Relaxed structures: Sr3Fe3Si2NbO14

In Sr3Fe3Si2NbO14, one Si atom in 6 was replaced by B, Al or Sb. All runs used one cell of 69 atoms, in which the atoms and the lattice relaxed.

Sr3Fe3Si2NbO14 (P321), spin-polarized, not the ground state, relaxed in r2SCAN:
{"group": "P321", "cell": {"a": 8.317, "c": 5.141}, "sites": [["Fe", "3f", 0, 0.7516, 0.5], ["Nb", "1a", 0, 0, 0], ["O", "2d", "1/3", "2/3", 0.7728], ["O", "6g", 0.087, 0.2199, 0.7701], ["O", "6g", 0.1672, 0.6929, 0.3296], ["Si", "2d", "1/3", "2/3", 0.4617], ["Sr", "3e", 0, 0.4306, 0]]}

Sr3Fe3Si2NbO14 (P321), spin-polarized, not the ground state, relaxed in PBEsol:
{"group": "P321", "cell": {"a": 8.288, "c": 5.116}, "sites": [["Fe", "3f", 0, 0.7521, 0.5], ["Nb", "1a", 0, 0, 0], ["O", "2d", "1/3", "2/3", 0.7758], ["O", "6g", 0.0871, 0.2209, 0.7703], ["O", "6g", 0.166, 0.6924, 0.3265], ["Si", "2d", "1/3", "2/3", 0.4618], ["Sr", "3e", 0, 0.4301, 0]]}

Sr3Fe3Si2NbO14 (P321), spin-polarized, not the ground state, relaxed in HSE06:
{"group": "P321", "cell": {"a": 8.334, "c": 5.135}, "sites": [["Fe", "3f", 0, 0.2495, 0.5], ["Nb", "1a", 0, 0, 0], ["O", "2d", "1/3", "2/3", 0.2274], ["O", "6g", 0.0873, 0.8689, 0.2294], ["O", "6g", 0.1661, 0.4754, 0.669], ["Si", "2d", "1/3", "2/3", 0.5384], ["Sr", "3e", 0, 0.5718, 0]]}

B substituting for Si in Sr3Fe3Si2NbO14 (P321), 1 in 6, spin-polarized, not the ground state, relaxed in r2SCAN:
{"group": "R3", "cell": {"a": 14.333, "c": 15.386}, "sites": [["B", "3a", 0, 0, 0.841], ["Fe", "9b", 0.1663, 0.7493, 0.8319], ["Fe", "9b", 0.1673, 0.75, 0.1657], ["Fe", "9b", 0.1693, 0.7419, 0.5013], ["Nb", "9b", 0.0011, 0.6706, 0.9997], ["O", "3a", 0, 0, 0.0759], ["O", "3a", 0, 0, 0.4105], ["O", "3a", 0, 0, 0.7503], ["O", "9b", 0.0009, 0.3314, 0.2589], ["O", "9b", 0.0017, 0.5517, 0.2606], ["O", "9b", 0.0124, 0.566, 0.9226], ["O", "9b", 0.0143, 0.7832, 0.4095], ["O", "9b", 0.0151, 0.5623, 0.5887], ["O", "9b", 0.0171, 0.7845, 0.7425], ["O", "9b", 0.0187, 0.7891, 0.0767], ["O", "9b", 0.1076, 0.077, 0.8851], ["O", "9b", 0.118, 0.0798, 0.5595], ["O", "9b", 0.119, 0.0758, 0.2247], ["O", "9b", 0.1196, 0.3838, 0.7765], ["O", "9b", 0.1203, 0.3879, 0.1114], ["O", "9b", 0.1233, 0.3869, 0.447], ["Si", "3a", 0, 0, 0.1797], ["Si", "3a", 0, 0, 0.5142], ["Si", "9b", 0.0012, 0.3339, 0.4884], ["Sr", "9b", 0.04, 0.1821, 0.9927], ["Sr", "9b", 0.0448, 0.1857, 0.6682], ["Sr", "9b", 0.0479, 0.1904, 0.3313]]}

B substituting for Si in Sr3Fe3Si2NbO14 (P321), 1 in 6, spin-polarized, not the ground state, relaxed in PBEsol:
{"group": "R3", "cell": {"a": 14.281, "c": 15.304}, "sites": [["B", "3a", 0, 0, 0.8412], ["Fe", "9b", 0.1661, 0.7492, 0.8319], ["Fe", "9b", 0.1667, 0.7495, 0.1658], ["Fe", "9b", 0.1686, 0.7417, 0.5017], ["Nb", "9b", 0.0001, 0.6701, 0.9996], ["O", "3a", 0, 0, 0.0749], ["O", "3a", 0, 0, 0.4095], ["O", "3a", 0, 0, 0.7497], ["O", "9b", 0.0008, 0.3307, 0.2601], ["O", "9b", 0.0022, 0.5506, 0.261], ["O", "9b", 0.0129, 0.566, 0.9224], ["O", "9b", 0.0146, 0.7831, 0.4096], ["O", "9b", 0.0162, 0.5631, 0.5878], ["O", "9b", 0.0162, 0.7854, 0.7417], ["O", "9b", 0.0183, 0.7896, 0.0763], ["O", "9b", 0.108, 0.0771, 0.8856], ["O", "9b", 0.1185, 0.0805, 0.5607], ["O", "9b", 0.1197, 0.0761, 0.2259], ["O", "9b", 0.1203, 0.3846, 0.7755], ["O", "9b", 0.1214, 0.3888, 0.1107], ["O", "9b", 0.1238, 0.3869, 0.4464], ["Si", "3a", 0, 0, 0.1798], ["Si", "3a", 0, 0, 0.5142], ["Si", "9b", 0.0009, 0.3336, 0.4886], ["Sr", "9b", 0.0404, 0.182, 0.9922], ["Sr", "9b", 0.0442, 0.1847, 0.6688], ["Sr", "9b", 0.0485, 0.1907, 0.3314]]}

B substituting for Si in Sr3Fe3Si2NbO14 (P321), 1 in 6, spin-polarized, not the ground state, relaxed in HSE06:
{"group": "R3", "cell": {"a": 14.416, "c": 15.358}, "sites": [["B", "3a", 0, 0, 0.1881], ["Fe", "9b", 0.1673, 0.7499, 0.1652], ["Fe", "9b", 0.168, 0.7498, 0.4997], ["Fe", "9b", 0.1709, 0.7431, 0.8334], ["Nb", "9b", 0.0008, 0.6658, 0.9989], ["O", "3a", 0, 0, 0.0939], ["O", "3a", 0, 0, 0.4092], ["O", "3a", 0, 0, 0.7458], ["O", "9b", 0.0004, 0.335, 0.9252], ["O", "9b", 0.0066, 0.5596, 0.5891], ["O", "9b", 0.0117, 0.7825, 0.7412], ["O", "9b", 0.0133, 0.5648, 0.256], ["O", "9b", 0.0145, 0.5636, 0.9216], ["O", "9b", 0.0157, 0.7852, 0.4088], ["O", "9b", 0.0165, 0.7838, 0.0741], ["O", "9b", 0.1084, 0.073, 0.222], ["O", "9b", 0.1185, 0.0762, 0.8941], ["O", "9b", 0.119, 0.0736, 0.5571], ["O", "9b", 0.1192, 0.3848, 0.1097], ["O", "9b", 0.1199, 0.3892, 0.4465], ["O", "9b", 0.123, 0.3891, 0.7793], ["Si", "3a", 0, 0, 0.513], ["Si", "3a", 0, 0, 0.8497], ["Si", "9b", 0.0019, 0.3348, 0.8211], ["Sr", "9b", 0.0463, 0.1855, 0.3285], ["Sr", "9b", 0.0487, 0.1895, 0.6656], ["Sr", "9b", 0.0502, 0.1982, 0.9964]]}

Al substituting for Si in Sr3Fe3Si2NbO14 (P321), 1 in 6, spin-polarized, not the ground state, relaxed in r2SCAN:
{"group": "R3", "cell": {"a": 14.392, "c": 15.434}, "sites": [["Al", "3a", 0, 0, 0.8426], ["Fe", "9b", 0.1647, 0.7498, 0.5027], ["Fe", "9b", 0.1653, 0.7506, 0.1657], ["Fe", "9b", 0.1664, 0.7502, 0.8332], ["Nb", "9b", 0.0028, 0.6678, 0.3343], ["O", "3a", 0, 0, 0.0759], ["O", "3a", 0, 0, 0.4056], ["O", "3a", 0, 0, 0.7317], ["O", "9b", 0.0033, 0.3358, 0.9237], ["O", "9b", 0.0121, 0.7855, 0.7439], ["O", "9b", 0.0125, 0.5607, 0.9252], ["O", "9b", 0.0131, 0.5659, 0.5903], ["O", "9b", 0.0157, 0.7819, 0.0783], ["O", "9b", 0.0169, 0.5637, 0.2587], ["O", "9b", 0.017, 0.7849, 0.4113], ["O", "9b", 0.1186, 0.3767, 0.1087], ["O", "9b", 0.1191, 0.3778, 0.4442], ["O", "9b", 0.1196, 0.073, 0.2233], ["O", "9b", 0.1199, 0.3783, 0.7751], ["O", "9b", 0.1201, 0.0711, 0.5525], ["O", "9b", 0.1263, 0.0808, 0.8938], ["Si", "3a", 0, 0, 0.1794], ["Si", "3a", 0, 0, 0.5092], ["Si", "9b", 0.0011, 0.334, 0.8202], ["Sr", "9b", 0.0422, 0.1837, 0.6682], ["Sr", "9b", 0.0452, 0.1903, 0.3337], ["Sr", "9b", 0.0471, 0.189, 0.9982]]}

Al substituting for Si in Sr3Fe3Si2NbO14 (P321), 1 in 6, spin-polarized, not the ground state, relaxed in PBEsol:
{"group": "R3", "cell": {"a": 14.339, "c": 15.357}, "sites": [["Al", "3a", 0, 0, 0.8426], ["Fe", "9b", 0.1643, 0.7496, 0.5029], ["Fe", "9b", 0.1647, 0.7503, 0.1658], ["Fe", "9b", 0.166, 0.7501, 0.8333], ["Nb", "9b", 0.0031, 0.6675, 0.3342], ["O", "3a", 0, 0, 0.0749], ["O", "3a", 0, 0, 0.4046], ["O", "3a", 0, 0, 0.7307], ["O", "9b", 0.0037, 0.336, 0.9247], ["O", "9b", 0.0118, 0.7863, 0.7437], ["O", "9b", 0.013, 0.5605, 0.9251], ["O", "9b", 0.0138, 0.5661, 0.59], ["O", "9b", 0.0154, 0.7824, 0.0781], ["O", "9b", 0.017, 0.7853, 0.4112], ["O", "9b", 0.0177, 0.5634, 0.2587], ["O", "9b", 0.1193, 0.3765, 0.1077], ["O", "9b", 0.1196, 0.3777, 0.4433], ["O", "9b", 0.1204, 0.0729, 0.2243], ["O", "9b", 0.1206, 0.3785, 0.7739], ["O", "9b", 0.1209, 0.0708, 0.5534], ["O", "9b", 0.127, 0.0807, 0.8948], ["Si", "3a", 0, 0, 0.1794], ["Si", "3a", 0, 0, 0.5091], ["Si", "9b", 0.0012, 0.3342, 0.8203], ["Sr", "9b", 0.0424, 0.1837, 0.6686], ["Sr", "9b", 0.0455, 0.1906, 0.334], ["Sr", "9b", 0.0475, 0.1892, 0.9983]]}

Al substituting for Si in Sr3Fe3Si2NbO14 (P321), 1 in 6, spin-polarized, not the ground state, relaxed in HSE06:
{"group": "R3", "cell": {"a": 14.422, "c": 15.424}, "sites": [["Al", "3a", 0, 0, 0.1755], ["Fe", "9b", 0.1647, 0.7499, 0.8358], ["Fe", "9b", 0.1661, 0.7509, 0.4992], ["Fe", "9b", 0.1671, 0.7504, 0.1663], ["Nb", "9b", 0.0022, 0.6678, 0.6678], ["O", "3a", 0, 0, 0.0647], ["O", "3a", 0, 0, 0.4092], ["O", "3a", 0, 0, 0.7393], ["O", "9b", 0.0037, 0.3363, 0.2569], ["O", "9b", 0.012, 0.5619, 0.2586], ["O", "9b", 0.0122, 0.7846, 0.0771], ["O", "9b", 0.0124, 0.5663, 0.9238], ["O", "9b", 0.0154, 0.7813, 0.4113], ["O", "9b", 0.0158, 0.5637, 0.5928], ["O", "9b", 0.0173, 0.7836, 0.7451], ["O", "9b", 0.1188, 0.3787, 0.4426], ["O", "9b", 0.1194, 0.3797, 0.7783], ["O", "9b", 0.1196, 0.0719, 0.5561], ["O", "9b", 0.1199, 0.0707, 0.8858], ["O", "9b", 0.12, 0.3801, 0.1089], ["O", "9b", 0.1262, 0.0805, 0.2263], ["Si", "3a", 0, 0, 0.5127], ["Si", "3a", 0, 0, 0.8428], ["Si", "9b", 0.0011, 0.3341, 0.1535], ["Sr", "9b", 0.0436, 0.1837, 0.0015], ["Sr", "9b", 0.0469, 0.1913, 0.6667], ["Sr", "9b", 0.0481, 0.1893, 0.3309]]}

Sb substituting for Si in Sr3Fe3Si2NbO14 (P321), 1 in 6, spin-polarized, not the ground state, relaxed in r2SCAN:
{"group": "R3", "cell": {"a": 14.399, "c": 15.57}, "sites": [["Fe", "9b", 0.1543, 0.7579, 0.4919], ["Fe", "9b", 0.1595, 0.7475, 0.1635], ["Fe", "9b", 0.164, 0.7477, 0.8362], ["Nb", "9b", 0.0041, 0.6776, 0.6677], ["O", "3a", 0, 0, 0.078], ["O", "3a", 0, 0, 0.4035], ["O", "3a", 0, 0, 0.7215], ["O", "9b", 0.0009, 0.3303, 0.2551], ["O", "9b", 0.0075, 0.5582, 0.929], ["O", "9b", 0.0093, 0.5659, 0.5954], ["O", "9b", 0.0151, 0.5588, 0.2627], ["O", "9b", 0.0201, 0.7787, 0.0833], ["O", "9b", 0.0204, 0.7965, 0.7435], ["O", "9b", 0.036, 0.7843, 0.4215], ["O", "9b", 0.1137, 0.3798, 0.4408], ["O", "9b", 0.1179, 0.0784, 0.2256], ["O", "9b", 0.1201, 0.0737, 0.5486], ["O", "9b", 0.1205, 0.3765, 0.1077], ["O", "9b", 0.1247, 0.3874, 0.7778], ["O", "9b", 0.1357, 0.0795, 0.8937], ["Sb", "3a", 0, 0, 0.841], ["Si", "3a", 0, 0, 0.181], ["Si", "3a", 0, 0, 0.5066], ["Si", "9b", 0.0008, 0.3295, 0.1521], ["Sr", "9b", 0.0376, 0.1894, 0.6588], ["Sr", "9b", 0.0469, 0.1902, 0.3327], ["Sr", "9b", 0.052, 0.1965, 0.0021]]}

Sb substituting for Si in Sr3Fe3Si2NbO14 (P321), 1 in 6, spin-polarized, not the ground state, relaxed in PBEsol:
{"group": "R3", "cell": {"a": 14.346, "c": 15.504}, "sites": [["Fe", "9b", 0.1534, 0.757, 0.4926], ["Fe", "9b", 0.1597, 0.7476, 0.1652], ["Fe", "9b", 0.1634, 0.7481, 0.8361], ["Nb", "9b", 0.0032, 0.6752, 0.6677], ["O", "3a", 0, 0, 0.0766], ["O", "3a", 0, 0, 0.4036], ["O", "3a", 0, 0, 0.7208], ["O", "9b", 0.001, 0.3313, 0.2561], ["O", "9b", 0.011, 0.5598, 0.9281], ["O", "9b", 0.0114, 0.5657, 0.5951], ["O", "9b", 0.0176, 0.5612, 0.2612], ["O", "9b", 0.0179, 0.7799, 0.0813], ["O", "9b", 0.0189, 0.7955, 0.743], ["O", "9b", 0.0329, 0.7842, 0.42], ["O", "9b", 0.1147, 0.3769, 0.4395], ["O", "9b", 0.1194, 0.0763, 0.2259], ["O", "9b", 0.121, 0.3752, 0.1068], ["O", "9b", 0.1214, 0.071, 0.5504], ["O", "9b", 0.1236, 0.3837, 0.7763], ["O", "9b", 0.1374, 0.0778, 0.8941], ["Sb", "3a", 0, 0, 0.8412], ["Si", "3a", 0, 0, 0.1806], ["Si", "3a", 0, 0, 0.5076], ["Si", "9b", 0.0011, 0.3305, 0.1524], ["Sr", "9b", 0.0393, 0.1915, 0.6607], ["Sr", "9b", 0.0466, 0.1899, 0.3336], ["Sr", "9b", 0.0514, 0.1967, 0.0037]]}

Sb substituting for Si in Sr3Fe3Si2NbO14 (P321), 1 in 6, spin-polarized, not the ground state, relaxed in HSE06:
{"group": "R3", "cell": {"a": 14.46, "c": 15.527}, "sites": [["Fe", "9b", 0.1571, 0.76, 0.8246], ["Fe", "9b", 0.1614, 0.748, 0.4979], ["Fe", "9b", 0.1654, 0.7486, 0.1702], ["Nb", "9b", 0.0055, 0.6786, 0.0015], ["O", "3a", 0, 0, 0.0545], ["O", "3a", 0, 0, 0.4112], ["O", "3a", 0, 0, 0.7367], ["O", "9b", 0.0017, 0.3379, 0.2549], ["O", "9b", 0.0072, 0.5597, 0.2618], ["O", "9b", 0.0086, 0.5659, 0.9292], ["O", "9b", 0.0152, 0.5601, 0.5963], ["O", "9b", 0.0168, 0.7783, 0.4156], ["O", "9b", 0.0199, 0.7949, 0.0766], ["O", "9b", 0.0332, 0.7821, 0.7556], ["O", "9b", 0.1114, 0.3772, 0.7734], ["O", "9b", 0.118, 0.0763, 0.5586], ["O", "9b", 0.1204, 0.0693, 0.8812], ["O", "9b", 0.1213, 0.3759, 0.4407], ["O", "9b", 0.1241, 0.3881, 0.112], ["O", "9b", 0.1364, 0.0761, 0.225], ["Sb", "3a", 0, 0, 0.1741], ["Si", "3a", 0, 0, 0.5144], ["Si", "3a", 0, 0, 0.8399], ["Si", "9b", 0.0024, 0.3298, 0.4853], ["Sr", "9b", 0.04, 0.1916, 0.9937], ["Sr", "9b", 0.0497, 0.1916, 0.6666], ["Sr", "9b", 0.0537, 0.1977, 0.3358]]}
